Relaxed point defects in HfLa4N5 (R-3m)

Each is one defect in a periodic cell, named by the atoms that it adds and removes. Nearby atoms may have rearranged, and its site needn't be the most stable one. Unless it was free, the lattice is the bulk crystal's, which may come from another functional.

O in place of one N atom (Hf7La28N34O), relaxed in r2SCAN:
70
Lattice="-7.1496 -6.1917 0 1.7874 -9.2875 0 0 -2.0639 15.1835" pbc="T T T"
Hf -3.404 -12.182 0.04
Hf -3.847 -6.144 0.007
Hf -1.607 -3.299 0.036
Hf -5.306 -9.326 0.13
N -0.009 -8.244 1.135
N -1.812 -11.312 1.162
N -5.166 -11.229 1.177
N -3.742 -8.203 1.161
N -5.37 -5.185 1.161
N -1.712 -5.14 1.162
N 0.019 -2.284 1.158
La -5.347 -13.391 2.88
La 0.021 -10.329 2.896
La -5.407 -7.23 2.944
La -1.812 -7.224 2.889
La -3.559 -4.123 2.942
La -3.531 -10.278 2.972
La 0.039 -4.172 2.964
N -5.372 -15.445 4.382
N -3.561 -12.375 4.379
N -5.345 -9.312 4.445
N -1.719 -9.259 4.409
N -3.622 -6.18 4.387
N -0.017 -6.232 4.386
N -1.767 -3.104 4.363
La -3.567 -14.444 6.005
La -1.772 -11.35 6.043
La -5.348 -11.347 6.04
La -0.003 -8.255 5.985
La -3.571 -8.244 6.049
La -1.779 -5.169 6.038
La -0.002 -2.064 6.049
O -5.356 -13.414 7.595
N -1.814 -13.415 7.588
N -3.586 -10.335 7.572
N 0.02 -10.303 7.618
N -5.367 -7.194 7.593
N -1.762 -7.216 7.61
N 0.009 -4.149 7.575
La -5.361 -15.474 9.148
La -1.796 -9.285 9.128
La -3.575 -6.186 9.136
La -1.779 -3.107 9.133
La -3.567 -12.375 9.198
La -5.358 -9.29 9.166
La -0.002 -6.183 9.195
N -3.562 -14.409 10.803
N -5.361 -11.351 10.831
N -1.833 -11.381 10.762
N -3.605 -8.26 10.818
N 0.007 -8.233 10.788
N -1.735 -5.18 10.793
N 0.004 -2.043 10.754
La -0.019 -10.327 12.176
La -5.381 -7.182 12.235
La -1.817 -7.242 12.243
La -5.378 -13.413 12.314
La -1.748 -13.426 12.255
La -3.576 -10.33 12.301
La 0.019 -4.108 12.301
N -5.501 -15.539 14.009
N -3.474 -12.422 14.032
N 0.022 -12.265 14.03
N -1.702 -9.35 14.019
N -5.37 -9.139 14.01
N -0.085 -6.266 14.012
N -3.605 -6.206 14.064
Hf -1.639 -11.405 15.127
Hf 1.726 -11.166 15.101
Hf -0.162 -8.383 15.112
